Relaxed point defects in Ir2MgSe4 (Fd-3m)

Each is one defect in a periodic cell, named by the atoms that it adds and removes. Nearby atoms may have rearranged, and its site needn't be the most stable one. Unless it was free, the lattice is the bulk crystal's, which may come from another functional.

One interstitial H atom (HIr16Mg8Se32, charge +1), loosely relaxed in r2SCAN:
57
Lattice="0 10.6563 0 -10.6563 0 0 0 0 10.6563" pbc="T T T"
Se -8.163 0.137 0.139
Se -5.159 7.805 0.15
Se -10.467 2.5 0.153
Se -2.842 5.489 0.151
Mg -3.987 1.308 1.301
Mg -9.306 6.673 1.273
Se -8.021 2.42 2.428
Se -10.489 0.159 2.499
Se -5.174 5.477 2.471
Se -2.847 7.802 2.478
Ir -2.689 5.313 2.647
Ir -5.333 7.97 2.647
Ir -7.984 10.613 2.646
Ir -10.598 2.697 2.684
Se -2.465 2.819 2.828
Se -0.216 5.236 2.824
Se -7.823 8.133 2.821
Se -5.49 10.462 2.815
H -9.389 3.568 3.267
Mg -6.611 4.005 4.026
Mg -1.355 9.3 4
Se -5.505 8.138 5.143
Se -7.82 10.457 5.142
Se -0.193 2.834 5.201
Se -2.526 5.145 5.154
Ir -2.67 2.645 5.316
Ir -0.03 5.334 5.327
Ir -7.998 7.971 5.312
Ir -5.33 10.631 5.312
Se -2.837 0.154 5.487
Se -5.154 2.464 5.483
Se -8.184 5.481 5.477
Se -10.49 7.82 5.493
Mg -9.312 1.295 6.658
Mg -4.002 6.662 6.658
Se -5.163 0.146 7.811
Se -2.84 2.477 7.804
Se -10.497 5.487 7.819
Se -8.165 7.801 7.803
Ir -5.328 2.645 7.969
Ir -8 5.306 7.972
Ir -0.001 7.985 7.986
Ir -2.666 10.643 7.981
Se -7.819 2.816 8.14
Se -5.499 5.144 8.133
Se -2.494 8.152 8.155
Se -0.17 10.48 8.157
Mg -1.351 3.989 9.306
Mg -6.657 9.292 9.297
Se -5.487 2.819 10.46
Se -7.821 5.132 10.462
Se -0.179 8.164 10.477
Se -2.497 10.47 10.474
Ir -7.974 2.639 10.622
Ir -5.332 5.311 10.632
Ir -2.668 7.98 10.645
Ir -0.005 0 10.653

One interstitial H atom (HIr16Mg8Se32, atomic moments summing to 0.8 μB), loosely relaxed in r2SCAN:
57
Lattice="0 10.6563 0 -10.6563 0 0 0 0 10.6563" pbc="T T T"
Ir -10.639 0.006 0.006
Ir -2.668 8.002 -0.001
Se -8.147 0.142 0.139
Se -10.438 2.505 0.204
Se -2.839 5.507 0.16
Se -5.161 7.82 0.155
Mg -4.042 1.33 1.319
Mg -9.354 6.631 1.32
Se -7.613 2.394 2.399
Se -10.449 0.204 2.51
Se -5.194 5.501 2.47
Se -2.844 7.837 2.49
Ir -7.946 10.628 2.641
Ir -0.12 2.68 2.675
Ir -2.716 5.346 2.66
Ir -5.339 7.975 2.651
Se -2.652 2.857 2.844
Se -0.24 5.173 2.829
Se -7.849 8.137 2.822
Se -5.465 10.441 2.828
H -9.195 3.026 2.908
Mg -1.319 9.348 3.973
Mg -6.572 4.056 4.064
Se -5.517 8.137 5.149
Se -7.824 10.47 5.141
Se -0.241 2.837 5.157
Se -2.539 5.164 5.16
Ir -2.714 2.667 5.335
Ir -0.043 5.329 5.327
Ir -8.013 7.978 5.317
Ir -5.334 10.632 5.325
Se -2.841 0.17 5.496
Se -5.189 2.465 5.504
Se -8.202 5.488 5.485
Se -10.507 7.824 5.494
Mg -9.355 1.329 6.619
Mg -4.001 6.678 6.665
Se -5.166 0.156 7.826
Se -2.843 2.493 7.827
Se -10.513 5.491 7.829
Se -8.177 7.808 7.809
Ir -2.666 0.002 7.994
Ir -5.338 2.657 7.971
Ir -8.013 5.314 7.978
Ir -0.012 7.994 7.992
Se -7.85 2.82 8.137
Se -5.51 5.157 8.128
Se -2.501 8.168 8.166
Se -0.167 10.495 8.16
Mg -6.664 9.294 9.3
Mg -1.317 3.967 9.354
Se -5.464 2.836 10.429
Se -7.821 5.14 10.473
Se -0.175 8.167 10.489
Se -2.486 10.498 10.495
Ir -7.936 2.642 10.63
Ir -5.331 5.324 10.629
